Relaxed structures from a DFT study of interstitial Ga in GaN (P63mc)

They can include metastable forms and reference structures, such as a clean host or a free molecule. Learned potentials proposed many of the starting structures, and made any amorphous part.

A periodic cell (Ga151N150, charge +3), relaxed in HSE06:
301
Lattice="15.9242 0 0 -7.9621 13.7908 0 0 0 15.534" pbc="T T T"
N 9.57 1.844 1.943
N 12.722 1.844 1.943
N -0.103 1.898 1.9
N 6.471 1.898 1.9
N -1.606 4.609 1.943
N 7.974 4.609 1.943
N 11.146 4.597 1.943
N -3.182 7.339 1.943
N 9.55 7.339 1.943
N -0.002 7.355 1.947
N 3.184 7.355 1.949
N 6.37 7.355 1.947
N -4.778 9.995 1.9
N 1.591 10.114 1.949
N 4.777 10.114 1.949
N 3.184 12.873 1.947
N 3.184 1.801 1.987
N 1.593 4.589 1.953
N 4.775 4.589 1.953
N -1.6 10.119 1.953
N 7.968 10.119 1.953
N -6.338 12.89 1.987
N -3.218 12.89 1.987
N -0.009 12.875 1.953
N 6.377 12.875 1.953
Ga 1.425 1.016 2.386
Ga 4.943 1.016 2.386
Ga -4.778 11.76 2.386
Ga 8.017 0.915 2.582
Ga 11.146 0.917 2.583
Ga 14.275 0.915 2.582
Ga -0.025 3.728 2.582
Ga 3.184 3.703 2.599
Ga 6.393 3.728 2.582
Ga 9.561 3.682 2.58
Ga 12.731 3.682 2.58
Ga -1.592 6.437 2.583
Ga 1.593 6.446 2.582
Ga 4.775 6.446 2.582
Ga 7.959 6.437 2.583
Ga 11.146 6.427 2.58
Ga -3.154 9.148 2.582
Ga 9.522 9.148 2.582
Ga 0.008 9.191 2.582
Ga 3.184 9.194 2.584
Ga 6.359 9.191 2.582
Ga -1.571 11.939 2.599
Ga 1.599 11.946 2.582
Ga 4.768 11.946 2.582
Ga 7.939 11.94 2.599
Ga 3.184 0 3.706
N 1.66 0.88 4.509
N 4.707 0.88 4.509
N 7.951 0.913 4.533
N 11.146 0.918 4.537
N 14.341 0.913 4.533
N 0.01 3.672 4.533
N 3.184 3.719 4.549
N 6.358 3.672 4.533
N 9.551 3.676 4.533
N 12.741 3.676 4.533
N -1.592 6.437 4.537
N 1.591 6.443 4.535
N 4.777 6.443 4.535
N 7.959 6.437 4.537
N 11.146 6.439 4.533
N -3.185 9.206 4.533
N 0.005 9.19 4.535
N 3.184 9.194 4.536
N 6.363 9.19 4.535
N 9.553 9.206 4.533
N -1.557 11.931 4.549
N 1.598 11.949 4.535
N 4.769 11.949 4.535
N 7.925 11.931 4.549
N -4.778 12.032 4.509
Ga 9.562 1.845 5.179
Ga 12.73 1.845 5.179
Ga -0.043 1.863 5.183
Ga 6.411 1.863 5.183
Ga -1.603 4.602 5.179
Ga 1.576 4.633 5.191
Ga 4.792 4.633 5.191
Ga 7.97 4.602 5.179
Ga 11.146 4.597 5.173
Ga -3.186 7.345 5.179
Ga 9.554 7.345 5.178
Ga 0 7.356 5.178
Ga 3.184 7.362 5.179
Ga 6.368 7.356 5.178
Ga -4.778 10.065 5.183
Ga -1.57 10.082 5.191
Ga 1.598 10.11 5.179
Ga 4.77 10.11 5.179
Ga 7.938 10.082 5.191
Ga 0.038 12.867 5.191
Ga 3.184 12.87 5.178
Ga 6.33 12.867 5.191
Ga 3.184 2.004 5.32
Ga -6.514 12.789 5.321
Ga -3.043 12.789 5.32
N 0.013 1.831 7.115
N 6.354 1.831 7.115
N 9.55 1.838 7.125
N 12.742 1.838 7.125
N -1.59 4.594 7.125
N 1.592 4.598 7.135
N 4.775 4.598 7.135
N 7.958 4.594 7.125
N 11.146 4.597 7.121
N -3.187 7.359 7.125
N -0.001 7.355 7.126
N 3.184 7.355 7.128
N 6.369 7.355 7.126
N 9.554 7.359 7.125
N -4.778 10.13 7.115
N -1.592 10.114 7.135
N 1.591 10.114 7.128
N 4.777 10.114 7.128
N 7.96 10.114 7.135
N -0.001 12.87 7.135
N 3.184 12.872 7.126
N 6.368 12.87 7.135
N 3.184 1.85 7.195
N -6.38 12.866 7.195
N -3.176 12.866 7.195
Ga 1.579 0.927 7.816
Ga 4.789 0.927 7.816
Ga 7.967 0.918 7.773
Ga 11.146 0.918 7.765
Ga 14.325 0.918 7.773
Ga -0.002 3.684 7.773
Ga 3.184 3.717 7.816
Ga 6.37 3.684 7.773
Ga 9.556 3.679 7.764
Ga 12.736 3.679 7.764
Ga -1.592 6.437 7.765
Ga 1.591 6.446 7.773
Ga 4.777 6.446 7.773
Ga 7.96 6.437 7.765
Ga 11.146 6.433 7.764
Ga -3.181 9.19 7.773
Ga 0.007 9.188 7.773
Ga 3.184 9.194 7.769
Ga 6.361 9.188 7.773
Ga 9.549 9.19 7.773
Ga -4.778 11.938 7.816
Ga -1.559 11.933 7.816
Ga 1.6 11.948 7.773
Ga 4.767 11.948 7.773
Ga 7.927 11.933 7.816
N 1.591 0.92 9.748
N 4.777 0.92 9.748
N 7.958 0.92 9.719
N 11.146 0.918 9.713
N 14.334 0.92 9.719
N 0 3.675 9.719
N 3.184 3.682 9.746
N 6.367 3.675 9.719
N 9.554 3.678 9.711
N 12.738 3.678 9.711
N -1.592 6.437 9.713
N 1.592 6.437 9.72
N 4.776 6.437 9.72
N 7.96 6.437 9.713
N 11.146 6.435 9.711
N -3.188 9.197 9.719
N 0 9.194 9.72
N 3.184 9.194 9.718
N 6.368 9.194 9.72
N 9.556 9.197 9.719
N -4.778 11.952 9.748
N -1.59 11.95 9.746
N 1.592 11.952 9.72
N 4.776 11.952 9.72
N 7.958 11.95 9.746
Ga 9.558 1.842 10.348
Ga 12.734 1.842 10.348
Ga -1.598 4.599 10.348
Ga 7.966 4.599 10.348
Ga 11.146 4.597 10.348
Ga -3.186 7.35 10.348
Ga 9.554 7.35 10.348
Ga -0.01 1.844 10.37
Ga 3.184 1.845 10.38
Ga 6.377 1.844 10.37
Ga 1.586 4.606 10.365
Ga 4.782 4.606 10.365
Ga -0.001 7.355 10.355
Ga 3.184 7.358 10.358
Ga 6.369 7.355 10.355
Ga -4.778 10.104 10.37
Ga -1.589 10.104 10.365
Ga 1.594 10.112 10.358
Ga 4.774 10.112 10.358
Ga 7.957 10.104 10.365
Ga -6.376 12.869 10.38
Ga -3.18 12.868 10.38
Ga 0.009 12.872 10.365
Ga 3.184 12.872 10.355
Ga 6.358 12.872 10.364
N -0.005 1.841 12.322
N 3.184 1.839 12.335
N 6.372 1.841 12.322
N 9.557 1.841 12.298
N 12.735 1.841 12.298
N -1.597 4.599 12.298
N 1.592 4.6 12.313
N 4.776 4.6 12.313
N 7.964 4.599 12.298
N 11.146 4.597 12.3
N -3.186 7.351 12.298
N -0.001 7.355 12.307
N 3.184 7.356 12.309
N 6.368 7.355 12.307
N 9.554 7.351 12.298
N -4.778 10.109 12.322
N -1.59 10.112 12.313
N 1.592 10.113 12.309
N 4.776 10.113 12.309
N 7.958 10.112 12.313
N -6.371 12.872 12.335
N -3.186 12.872 12.335
N 0.001 12.869 12.313
N 3.184 12.871 12.307
N 6.366 12.869 12.313
Ga 1.584 0.924 12.944
Ga 4.784 0.924 12.944
Ga 7.976 0.917 12.93
Ga 11.146 0.919 12.934
Ga 14.315 0.917 12.93
Ga -0.007 3.692 12.93
Ga 3.184 3.689 12.943
Ga 6.374 3.692 12.93
Ga 9.556 3.679 12.933
Ga 12.736 3.679 12.933
Ga -1.593 6.436 12.934
Ga 1.592 6.442 12.942
Ga 4.776 6.442 12.942
Ga 7.961 6.436 12.934
Ga 11.146 6.433 12.933
Ga -3.176 9.182 12.93
Ga 0.005 9.191 12.942
Ga 3.184 9.194 12.941
Ga 6.363 9.191 12.942
Ga 9.544 9.182 12.93
Ga -4.778 11.944 12.944
Ga -1.584 11.947 12.943
Ga 1.597 11.949 12.942
Ga 4.771 11.949 12.942
Ga 7.951 11.947 12.943
N 1.579 0.927 14.926
N 4.788 0.927 14.926
N 7.979 0.914 14.884
N 11.146 0.917 14.888
N 14.312 0.914 14.884
N -0.005 3.697 14.884
N 3.184 3.678 14.909
N 6.373 3.697 14.884
N 9.554 3.678 14.889
N 12.738 3.678 14.889
N -1.591 6.437 14.888
N 1.593 6.437 14.898
N 4.775 6.437 14.898
N 7.959 6.437 14.888
N 11.146 6.435 14.889
N -3.171 9.181 14.884
N 0.001 9.194 14.898
N 3.184 9.194 14.896
N 6.367 9.194 14.898
N 9.539 9.181 14.884
N -4.778 11.938 14.926
N -1.593 11.952 14.909
N 1.592 11.95 14.898
N 4.776 11.95 14.898
N 7.961 11.952 14.909
Ga 3.184 1.848 15.494
Ga 9.567 1.843 15.52
Ga 12.725 1.843 15.52
Ga -0.051 1.868 15.463
Ga 6.419 1.868 15.463
Ga -1.604 4.607 15.52
Ga 1.587 4.607 15.525
Ga 4.781 4.607 15.525
Ga 7.972 4.607 15.52
Ga 11.146 4.597 15.521
Ga -3.183 7.341 15.52
Ga 9.55 7.341 15.52
Ga -0.001 7.355 15.525
Ga 3.184 7.359 15.527
Ga 6.369 7.355 15.525
Ga -4.778 10.056 15.463
Ga -1.587 10.105 15.525
Ga 1.595 10.111 15.527
Ga 4.773 10.111 15.527
Ga 7.955 10.105 15.525
Ga -6.379 12.867 15.494
Ga -3.178 12.867 15.494
Ga 0.01 12.871 15.525
Ga 3.184 12.872 15.525
Ga 6.358 12.871 15.525

A periodic cell (Ga151N150, charge +2, net moment 1 μB), relaxed in HSE06:
301
Lattice="15.9242 0 0 -7.9621 13.7908 0 0 0 15.534" pbc="T T T"
Ga 0.005 1.836 0
Ga 3.178 1.836 0
Ga 6.348 1.808 0.009
Ga 9.554 1.799 0.016
Ga 12.76 1.808 0.009
Ga -1.555 4.595 0.009
Ga 1.592 4.597 0
Ga 4.739 4.595 0.009
Ga -3.151 7.376 0.016
Ga 0.006 7.36 -0.001
Ga 3.177 7.36 -0.001
Ga 6.334 7.376 0.016
Ga -4.761 10.148 0.009
Ga -1.586 10.117 -0.001
Ga 4.77 10.117 -0.001
Ga 7.945 10.148 0.009
Ga -6.37 12.878 0
Ga -3.185 12.872 0
Ga -0.001 12.864 -0.001
Ga 3.184 12.864 -0.001
Ga 6.369 12.872 0
Ga 7.8 4.504 0.17
Ga 11.308 4.504 0.17
Ga 9.554 7.542 0.17
N 1.592 4.599 1.949
N -0.002 7.355 1.949
N 3.185 7.355 1.949
N -1.594 10.113 1.948
N 1.592 10.114 1.947
N 4.777 10.113 1.949
N -3.184 12.871 1.949
N 0 12.873 1.948
N 3.184 12.873 1.948
N 6.368 12.871 1.949
N -0.001 1.839 1.951
N 3.184 1.839 1.951
N 6.367 1.838 1.958
N 9.554 1.842 1.956
N 12.741 1.838 1.958
N -1.592 4.596 1.958
N 4.775 4.596 1.958
N 7.944 4.587 2.044
N 11.163 4.587 2.044
N -3.188 7.354 1.957
N 6.372 7.354 1.957
N 9.554 7.375 2.044
N -4.778 10.116 1.958
N 7.962 10.116 1.958
N -6.37 12.872 1.951
Ga 1.592 0.92 2.59
Ga 4.769 0.914 2.593
Ga 7.956 0.912 2.598
Ga 11.151 0.912 2.598
Ga 14.339 0.914 2.593
Ga 0.008 3.674 2.593
Ga 3.175 3.674 2.593
Ga 6.329 3.655 2.646
Ga 9.554 3.657 2.64
Ga 12.778 3.655 2.646
Ga -1.584 6.435 2.598
Ga 1.592 6.436 2.588
Ga 4.767 6.435 2.598
Ga 7.943 6.447 2.64
Ga 11.165 6.447 2.64
Ga -3.181 9.202 2.598
Ga 0.001 9.195 2.587
Ga 3.182 9.195 2.587
Ga 6.365 9.202 2.598
Ga 9.554 9.24 2.646
Ga -4.777 11.962 2.593
Ga -1.593 11.952 2.588
Ga 1.592 11.95 2.587
Ga 4.776 11.952 2.588
Ga 7.96 11.962 2.593
N 1.592 0.92 4.54
N 4.774 0.918 4.541
N 7.961 0.919 4.544
N 11.147 0.919 4.544
N 14.334 0.918 4.541
N 0.002 3.676 4.541
N 3.181 3.676 4.541
N -1.592 6.436 4.544
N 1.592 6.435 4.538
N 4.776 6.436 4.544
N -3.185 9.195 4.544
N 0 9.195 4.537
N 3.183 9.195 4.537
N 6.368 9.195 4.544
N -4.778 11.955 4.541
N -1.594 11.953 4.538
N 1.592 11.952 4.537
N 4.777 11.953 4.538
N 7.961 11.955 4.541
N 6.359 3.672 4.574
N 9.554 3.674 4.573
N 12.748 3.672 4.574
N 7.958 6.438 4.573
N 11.149 6.438 4.573
N 9.554 9.205 4.574
Ga 0.002 1.838 5.179
Ga 3.182 1.838 5.179
Ga 6.364 1.826 5.187
Ga 9.554 1.826 5.189
Ga 12.744 1.826 5.187
Ga -1.579 4.599 5.187
Ga 1.592 4.598 5.178
Ga 4.762 4.599 5.187
Ga 7.955 4.593 5.197
Ga 11.153 4.594 5.196
Ga -3.174 7.362 5.189
Ga 0.004 7.359 5.176
Ga 3.179 7.359 5.176
Ga 6.358 7.362 5.189
Ga 9.554 7.363 5.196
Ga -4.769 10.125 5.187
Ga -1.588 10.116 5.176
Ga 1.592 10.114 5.175
Ga 4.771 10.116 5.176
Ga 7.952 10.125 5.187
Ga -6.37 12.874 5.179
Ga -3.185 12.871 5.178
Ga 0 12.866 5.176
Ga 3.184 12.866 5.176
Ga 6.368 12.871 5.178
N 0 1.839 7.13
N 3.183 1.839 7.13
N 6.366 1.831 7.132
N 9.554 1.83 7.138
N 12.742 1.831 7.132
N -1.585 4.598 7.132
N 1.592 4.598 7.129
N 4.768 4.598 7.132
N 7.957 4.595 7.145
N 11.15 4.595 7.145
N -3.178 7.36 7.138
N 0.003 7.358 7.126
N 3.18 7.358 7.126
N 6.361 7.36 7.138
N 9.554 7.36 7.145
N -4.773 10.12 7.132
N -1.589 10.115 7.126
N 1.592 10.114 7.126
N 4.772 10.115 7.126
N 7.956 10.12 7.132
N -6.37 12.872 7.13
N -3.185 12.871 7.129
N 0 12.867 7.126
N 3.184 12.867 7.126
N 6.368 12.871 7.129
Ga 1.592 0.92 7.764
Ga 4.771 0.916 7.766
Ga 7.955 0.909 7.759
Ga 11.153 0.909 7.759
Ga 14.337 0.916 7.766
Ga 0.005 3.675 7.766
Ga 3.178 3.675 7.766
Ga 6.353 3.669 7.751
Ga 9.554 3.668 7.753
Ga 12.755 3.669 7.751
Ga -1.581 6.435 7.759
Ga 1.592 6.436 7.762
Ga 4.764 6.435 7.759
Ga 7.953 6.441 7.754
Ga 11.155 6.441 7.753
Ga -3.18 9.205 7.759
Ga 0.002 9.196 7.762
Ga 3.182 9.196 7.762
Ga 6.363 9.205 7.759
Ga 9.554 9.213 7.751
Ga 1.592 11.949 7.762
Ga -4.777 11.959 7.766
Ga -1.593 11.952 7.762
Ga 4.777 11.952 7.762
Ga 7.961 11.959 7.766
N 1.592 0.92 9.717
N 4.772 0.917 9.719
N 7.952 0.91 9.712
N 11.156 0.91 9.712
N 14.335 0.917 9.719
N 0.004 3.675 9.719
N 3.18 3.675 9.719
N 6.349 3.666 9.701
N 9.554 3.665 9.718
N 12.759 3.666 9.701
N -1.58 6.432 9.712
N 1.592 6.435 9.716
N 4.764 6.432 9.712
N 7.95 6.442 9.718
N 11.157 6.442 9.718
N -3.182 9.207 9.712
N 0 9.194 9.717
N 3.184 9.194 9.717
N 6.366 9.207 9.712
N 9.554 9.217 9.701
N -4.778 11.957 9.719
N -1.594 11.953 9.716
N 1.592 11.952 9.717
N 4.778 11.953 9.716
N 7.961 11.957 9.719
Ga 6.361 1.831 10.346
Ga 9.554 1.802 10.306
Ga 12.746 1.831 10.346
Ga -1.582 4.595 10.346
Ga 4.765 4.595 10.346
Ga 7.938 4.583 10.28
Ga 11.17 4.583 10.28
Ga -3.153 7.374 10.306
Ga 0.008 7.358 10.349
Ga 3.176 7.358 10.349
Ga 6.337 7.374 10.306
Ga 9.554 7.383 10.279
Ga -4.775 10.124 10.346
Ga -1.586 10.12 10.349
Ga 1.592 10.114 10.35
Ga 4.77 10.12 10.349
Ga 7.958 10.124 10.346
Ga -0.003 12.863 10.349
Ga 3.186 12.863 10.349
Ga 0.002 1.837 10.351
Ga 3.181 1.837 10.351
Ga 1.592 4.598 10.351
Ga -6.37 12.875 10.351
Ga -3.185 12.872 10.351
Ga 6.369 12.872 10.351
N 7.921 4.573 12.249
N 11.187 4.573 12.249
N 9.554 7.403 12.248
N 0 1.838 12.306
N 3.183 1.839 12.306
N 6.366 1.832 12.306
N 9.554 1.781 12.277
N 12.742 1.832 12.306
N -1.585 4.598 12.306
N 1.592 4.599 12.305
N 4.769 4.598 12.306
N -3.136 7.384 12.277
N 0.006 7.358 12.305
N 3.178 7.358 12.305
N 6.319 7.384 12.277
N -4.773 10.12 12.306
N -1.588 10.118 12.305
N 1.592 10.113 12.304
N 4.771 10.118 12.305
N 7.957 10.12 12.306
N -6.37 12.873 12.306
N -3.184 12.871 12.305
N -0.002 12.865 12.305
N 3.185 12.865 12.305
N 6.367 12.871 12.305
Ga 9.554 3.593 12.73
Ga 7.889 6.478 12.729
Ga 11.219 6.478 12.729
Ga 1.592 0.92 12.941
Ga 4.768 0.913 12.938
Ga 7.943 0.898 12.939
Ga 11.165 0.898 12.939
Ga 14.34 0.913 12.938
Ga 0.009 3.673 12.938
Ga 3.174 3.673 12.938
Ga 6.339 3.661 12.932
Ga 12.768 3.661 12.932
Ga -1.565 6.431 12.939
Ga 1.592 6.435 12.94
Ga 4.749 6.431 12.939
Ga -3.176 9.221 12.939
Ga 0.003 9.196 12.94
Ga 3.18 9.196 12.94
Ga 6.359 9.221 12.939
Ga 9.554 9.229 12.932
Ga 1.592 11.948 12.94
Ga -4.777 11.963 12.938
Ga -1.594 11.953 12.94
Ga 4.777 11.953 12.94
Ga 7.96 11.963 12.938
Ga 9.554 5.517 14.219
N 1.592 0.92 14.894
N 4.769 0.914 14.893
N 7.961 0.928 14.894
N 11.147 0.928 14.894
N 14.339 0.914 14.893
N 0.008 3.674 14.893
N 3.175 3.674 14.893
N 6.328 3.654 14.896
N 12.779 3.654 14.896
N -1.6 6.431 14.894
N 1.592 6.435 14.894
N 4.783 6.431 14.894
N -3.193 9.191 14.894
N -0.002 9.193 14.893
N 3.185 9.193 14.893
N 6.376 9.191 14.894
N 9.554 9.241 14.896
N -4.777 11.962 14.893
N -1.594 11.953 14.894
N 1.592 11.954 14.893
N 4.778 11.953 14.894
N 7.96 11.962 14.893
N 9.554 3.716 14.952
N 7.994 6.417 14.954
N 11.113 6.417 14.954
Ga 1.592 10.114 15.531

A periodic cell (Ga151N150, charge +1), relaxed in HSE06:
301
Lattice="15.9242 0 0 -7.9621 13.7908 0 0 0 15.534" pbc="T T T"
Ga 0.011 1.839 0.001
Ga 3.189 1.841 0
Ga 6.366 1.831 0.001
Ga 9.564 1.83 0.001
Ga 12.767 1.81 0.004
Ga -1.565 4.597 0.013
Ga 1.599 4.599 -0.001
Ga 4.769 4.598 0.001
Ga -0.004 7.354 0.001
Ga 6.367 7.367 0.001
Ga -4.763 10.137 0.013
Ga -1.596 10.111 0.001
Ga 1.589 10.111 -0.001
Ga 7.951 10.152 0.004
Ga -6.364 12.881 0.001
Ga -3.18 12.876 -0.001
Ga 6.371 12.872 -0.001
Ga 7.899 4.561 0.081
N 11.098 6.407 0.102
Ga -3.165 7.367 0.088
Ga 11.317 4.444 0.302
Ga 9.507 7.579 0.302
N 9.552 1.838 1.948
N 3.187 7.357 1.947
N 6.368 7.354 1.948
N 1.593 10.114 1.95
N 4.777 10.113 1.948
N 0.003 12.873 1.947
N 3.185 12.872 1.948
N 6.368 12.871 1.948
N 0.006 1.839 1.952
N 3.19 1.842 1.952
N 6.373 1.841 1.951
N 12.753 1.827 1.958
N -1.588 4.594 1.969
N 1.6 4.599 1.95
N 4.781 4.598 1.951
N 7.964 4.598 1.998
N -3.129 7.387 2.039
N 0.01 7.354 1.953
N -4.778 10.119 1.969
N -1.588 10.123 1.953
N 7.959 10.131 1.958
N -6.367 12.877 1.952
N -3.18 12.877 1.95
N 11.175 4.506 2.166
N 9.489 7.425 2.166
Ga 1.599 0.923 2.592
Ga 4.778 0.92 2.591
Ga 7.959 0.911 2.589
Ga 11.153 0.914 2.59
Ga 14.346 0.909 2.592
Ga 0.016 3.676 2.592
Ga 3.186 3.678 2.591
Ga 6.352 3.668 2.611
Ga -1.566 6.437 2.626
Ga 1.598 6.437 2.589
Ga 4.768 6.437 2.589
Ga 11.162 6.444 2.556
Ga -3.171 9.216 2.626
Ga 0.001 9.194 2.588
Ga 3.184 9.195 2.587
Ga 6.368 9.202 2.59
Ga -4.771 11.967 2.592
Ga -1.588 11.956 2.589
Ga 1.593 11.951 2.587
Ga 4.777 11.952 2.587
Ga 7.96 11.97 2.592
Ga 9.534 3.641 2.666
Ga 12.804 3.628 2.691
Ga 7.92 6.437 2.666
Ga 9.544 9.275 2.691
N 1.596 0.922 4.542
N 4.778 0.921 4.541
N 7.96 0.915 4.538
N 11.148 0.915 4.538
N 14.34 0.915 4.541
N 0.013 3.674 4.541
N 3.187 3.678 4.541
N 1.595 6.436 4.54
N 4.772 6.437 4.538
N 11.149 6.437 4.545
N 0.001 9.195 4.54
N 3.183 9.194 4.538
N 6.366 9.197 4.538
N -4.774 11.966 4.541
N -1.591 11.954 4.54
N 1.592 11.951 4.538
N 4.778 11.953 4.539
N 7.962 11.962 4.541
N 6.359 3.672 4.55
N 9.539 3.663 4.593
N 12.768 3.66 4.611
N -1.579 6.431 4.568
N 7.942 6.43 4.593
N -3.182 9.208 4.568
N 9.554 9.228 4.611
Ga 0.005 1.838 5.181
Ga 3.187 1.84 5.18
Ga 6.368 1.832 5.182
Ga 9.553 1.816 5.19
Ga 12.747 1.812 5.193
Ga -1.563 4.598 5.197
Ga 1.598 4.598 5.18
Ga 4.77 4.599 5.182
Ga 7.944 4.587 5.197
Ga 11.152 4.599 5.172
Ga -3.183 7.356 5.172
Ga 0.009 7.36 5.185
Ga 3.181 7.358 5.178
Ga 6.35 7.366 5.19
Ga 9.559 7.359 5.172
Ga -4.762 10.139 5.197
Ga -1.584 10.119 5.185
Ga 1.592 10.113 5.177
Ga 4.771 10.116 5.177
Ga 7.942 10.133 5.193
Ga -6.368 12.877 5.181
Ga -3.181 12.876 5.18
Ga 0 12.867 5.178
Ga 3.184 12.865 5.177
Ga 6.369 12.871 5.18
N 0.002 1.838 7.133
N 3.186 1.84 7.132
N 6.369 1.834 7.131
N 9.553 1.815 7.131
N 12.742 1.813 7.13
N -1.571 4.598 7.133
N 1.596 4.598 7.132
N 4.772 4.599 7.131
N 7.946 4.588 7.132
N 11.149 4.588 7.13
N -3.18 7.358 7.129
N 0.006 7.36 7.134
N 3.179 7.357 7.13
N 6.348 7.366 7.131
N 9.547 7.362 7.13
N -4.766 10.132 7.133
N -1.586 10.116 7.134
N 1.59 10.112 7.13
N 4.77 10.115 7.128
N 7.941 10.129 7.13
N -6.37 12.874 7.133
N -3.182 12.874 7.132
N -0.002 12.865 7.13
N 3.182 12.864 7.128
N 6.367 12.87 7.131
Ga 9.541 3.659 7.724
Ga 12.764 3.659 7.718
Ga 7.939 6.434 7.724
Ga 11.148 6.437 7.733
Ga 9.551 9.225 7.718
Ga 1.594 0.921 7.768
Ga 4.776 0.919 7.768
Ga 7.955 0.908 7.766
Ga 11.149 0.906 7.767
Ga 14.338 0.913 7.771
Ga 0.011 3.674 7.773
Ga 3.183 3.677 7.768
Ga 6.356 3.67 7.764
Ga -1.584 6.435 7.754
Ga 1.591 6.436 7.77
Ga 4.764 6.436 7.766
Ga -3.181 9.202 7.754
Ga 0.001 9.195 7.772
Ga 3.18 9.194 7.766
Ga 6.36 9.203 7.767
Ga 1.591 11.948 7.766
Ga -4.775 11.964 7.773
Ga -1.593 11.951 7.77
Ga 4.775 11.951 7.766
Ga 7.96 11.961 7.771
N 1.595 0.921 9.72
N 4.776 0.919 9.721
N 7.952 0.906 9.718
N 11.151 0.911 9.719
N 14.34 0.913 9.722
N 9.527 3.647 9.669
N 12.786 3.644 9.652
N 0.009 3.674 9.724
N 3.183 3.677 9.721
N 6.355 3.67 9.714
N -1.586 6.428 9.706
N 1.587 6.434 9.723
N 4.76 6.434 9.718
N 7.921 6.427 9.669
N 11.137 6.43 9.701
N -3.189 9.204 9.706
N -0.006 9.191 9.726
N 3.18 9.193 9.721
N 6.365 9.202 9.719
N 9.549 9.251 9.652
N -1.597 11.948 9.723
N 1.589 11.948 9.721
N -4.776 11.961 9.724
N 4.776 11.951 9.719
N 7.96 11.962 9.722
Ga 11.166 4.523 10.185
Ga 9.499 7.409 10.185
Ga 9.549 1.815 10.327
Ga 12.749 1.829 10.346
Ga -1.588 4.589 10.341
Ga 7.953 4.592 10.301
Ga -3.165 7.367 10.288
Ga 6.346 7.363 10.327
Ga -4.782 10.121 10.341
Ga 7.958 10.126 10.346
Ga 0.004 1.836 10.356
Ga 3.185 1.839 10.354
Ga 6.366 1.834 10.352
Ga 1.594 4.596 10.357
Ga 4.771 4.596 10.352
Ga -0.004 7.352 10.358
Ga 3.173 7.356 10.356
Ga -1.597 10.112 10.358
Ga 1.587 10.11 10.356
Ga 4.769 10.116 10.354
Ga -6.37 12.876 10.356
Ga -3.185 12.873 10.357
Ga -0.005 12.861 10.356
Ga 3.183 12.864 10.354
Ga 6.368 12.87 10.356
N 11.196 4.456 12.092
N 9.457 7.468 12.091
N 0.004 1.838 12.31
N 3.188 1.841 12.308
N 6.371 1.84 12.309
N 9.549 1.802 12.292
N 12.75 1.82 12.306
N -1.593 4.59 12.303
N 1.593 4.597 12.311
N 4.779 4.598 12.309
N 7.96 4.596 12.271
N -3.204 7.344 12.26
N -0.024 7.346 12.314
N 3.17 7.354 12.311
N 6.334 7.369 12.292
N -4.784 10.116 12.303
N -1.612 10.098 12.314
N 1.581 10.107 12.31
N 4.767 10.114 12.309
N 7.951 10.132 12.306
N -6.368 12.876 12.31
N -3.185 12.872 12.311
N -0.008 12.859 12.311
N 3.18 12.863 12.309
N 6.366 12.87 12.308
Ga 11.076 6.395 12.444
Ga 9.577 3.637 12.807
Ga 7.938 6.476 12.807
Ga 1.597 0.922 12.943
Ga 4.776 0.919 12.941
Ga 7.952 0.904 12.938
Ga 11.157 0.906 12.934
Ga 14.342 0.912 12.939
Ga 0.003 3.676 12.941
Ga 3.184 3.677 12.941
Ga 6.37 3.678 12.93
Ga 12.744 3.661 12.914
Ga -1.62 6.424 12.944
Ga 1.578 6.434 12.944
Ga 4.759 6.435 12.938
Ga -3.209 9.176 12.944
Ga -0.012 9.187 12.945
Ga 3.176 9.193 12.943
Ga 6.363 9.21 12.934
Ga 9.543 9.207 12.915
Ga -1.601 11.94 12.944
Ga 1.587 11.945 12.943
Ga -4.777 11.956 12.941
Ga 4.776 11.951 12.942
Ga 7.961 11.964 12.939
Ga 9.934 5.735 14.292
N 1.601 0.924 14.896
N 4.782 0.923 14.895
N 7.972 0.935 14.894
N 11.152 0.93 14.894
N 14.347 0.914 14.894
N 0.009 3.678 14.897
N 3.19 3.68 14.895
N 6.369 3.678 14.894
N 12.767 3.662 14.9
N 9.604 3.76 14.905
N -1.616 6.434 14.903
N 1.592 6.436 14.897
N 4.795 6.436 14.894
N 8.058 6.438 14.905
N -3.198 9.175 14.903
N -0.005 9.191 14.899
N 3.185 9.194 14.896
N 6.381 9.194 14.894
N 9.554 9.226 14.9
N -4.772 11.96 14.897
N -1.592 11.951 14.897
N 1.592 11.953 14.896
N 4.779 11.953 14.896
N 7.965 11.968 14.894
Ga 3.184 7.358 15.531
Ga 4.773 10.114 15.532
Ga 0.002 12.87 15.531
Ga 3.184 12.868 15.532
